Computed properties of Fr8Hg2AsP3 (Pm)

This crystal was built from Fr4CdP2 (R-3m; itself a constructed crystal) by replacing Cd by Hg, then replacing 25% of the P by As in an ordered pattern.

We optimised the atoms and lattice with plane-wave HSE06, keeping the symmetry. For comparison we relaxed it with r2SCAN, the machine-learned potential PET-MAD-S 1.6 and PBEsol.

Computing times, on virtual CPUs of a shared AMD EPYC server
Method | k-points | One run
HSE06 | 4×3×3 | 2.2 min on 8 CPUs
PBEsol | 4×3×3 | 1.8 min on 2 CPUs
r2SCAN | 4×3×3 | 4.2 min on 2 CPUs
r2SCAN+D4+SOC | 4×3×3 | 3.2 min on 6 CPUs
PET-MAD-S 1.6 | n/a | under 1 s on 1 CPU
One run is the wall time to compute the 14-atom cell from scratch, at fixed geometry with those k-points, plus any analysis of its bands, orbitals and charges, which differs between methods.

Spin-orbit coupling is left out of the properties listed below, though the crystal holds Hg. The formation energy's elemental references include orthorhombic P.

The crystal is monoclinic, Pm (No. 6), with a = 10.326 Å, b = 6.376 Å, c = 11.044 Å, β = 110.9°. Its sites are As 1a (0.7476, 0, 0.9154); P 1b (0.7493, 1/2, 0.4169), 1a (0.2552, 0, 0.0851), 1b (0.2472, 1/2, 0.5824); Hg 1a (0.0068, 0, 0.0020), 1b (0.9984, 1/2, 0.4998); Fr 1a (0.3723, 0, 0.7911), 1b (0.3781, 1/2, 0.2922), 1a (0.6234, 0, 0.2108), 1b (0.6187, 1/2, 0.7031), 1b (0.8525, 1/2, 0.1195), 1a (0.8524, 0, 0.6155), 1b (0.1487, 1/2, 0.8828), 1a (0.1495, 0, 0.3832).

At 0 K, PET-MAD-S 1.6 finds no imaginary vibration in a supercell of 28 atoms.

Property | HSE06 | r2SCAN | PET-MAD-S 1.6 | PBEsol
Band gap (eV) | 0.79 | 0.55 | n/a | 0.28
Formation energy (eV/atom) | −0.347 | −0.450 | −0.413 | −0.324
Volume per atom (Å³) | 48.53 | 48.14 | 45.89 | 45.41
Bulk modulus (GPa) | n/a | n/a | 16 | n/a
Harmonic-mean electron mass (m_e) | n/a | 0.246 | n/a | n/a

In HSE06 the gap is indirect.